Relaxed crystal structures

Mg2Mo3O8 (P63mc), relaxed in PBE0:
{"group": "P6_3mc", "cell": {"a": 5.73, "c": 9.929}, "sites": [["Mo", "6c", 0.1452, -0.1452, 0.25], ["Mg", "2b", "1/3", "2/3", 0.947], ["Mg", "2b", "1/3", "2/3", 0.5112], ["O", "2a", 0, 0, 0.3911], ["O", "2b", "1/3", "2/3", 0.1449], ["O", "6c", 0.4873, -0.4873, 0.3655], ["O", "6c", 0.167, -0.167, 0.6344]]}

ZnMoO2 (P42/mmc), relaxed in r2SCAN+U:
{"group": "P4_2/mmc", "cell": {"a": 3.158, "c": 10.479}, "sites": [["Mo", "2a", 0, 0, 0], ["Zn", "2f", 0.5, 0.5, 0.25], ["O", "4i", 0, 0.5, 0.3608]]}

Zn3MoO4 (P42/mmc), relaxed in r2SCAN+U:
{"group": "P4_2/mmc", "cell": {"a": 3.187, "c": 19.614}, "sites": [["Mo", "2a", 0, 0, 0], ["Zn", "2e", 0, 0, 0.25], ["Zn", "4h", 0.5, 0.5, 0.1322], ["O", "4i", 0, 0.5, 0.1911], ["O", "4i", 0, 0.5, 0.4263]]}

Zn4MoO5 (P42/mmc), relaxed in r2SCAN+U:
{"group": "P4_2/mmc", "cell": {"a": 3.193, "c": 24.175}, "sites": [["Mo", "2c", 0, 0.5, 0], ["Zn", "4i", 0, 0.5, 0.393], ["Zn", "4i", 0, 0.5, 0.2023], ["O", "4g", 0, 0, 0.0597], ["O", "4h", 0.5, 0.5, 0.1547], ["O", "2e", 0, 0, 0.25]]}

Zn3MoO4 (P-4m2), relaxed in r2SCAN+U:
{"group": "P-4m2", "cell": {"a": 3.194, "c": 19.543}, "sites": [["Mo", "2g", 0, 0.5, 0.0731], ["Zn", "2g", 0, 0.5, 0.7947], ["Zn", "2g", 0, 0.5, 0.3232], ["Zn", "2g", 0, 0.5, 0.5589], ["O", "1a", 0, 0, 0], ["O", "2e", 0, 0, 0.1468], ["O", "2f", 0.5, 0.5, 0.2643], ["O", "2e", 0, 0, 0.3821], ["O", "1c", 0.5, 0.5, 0.5]]}
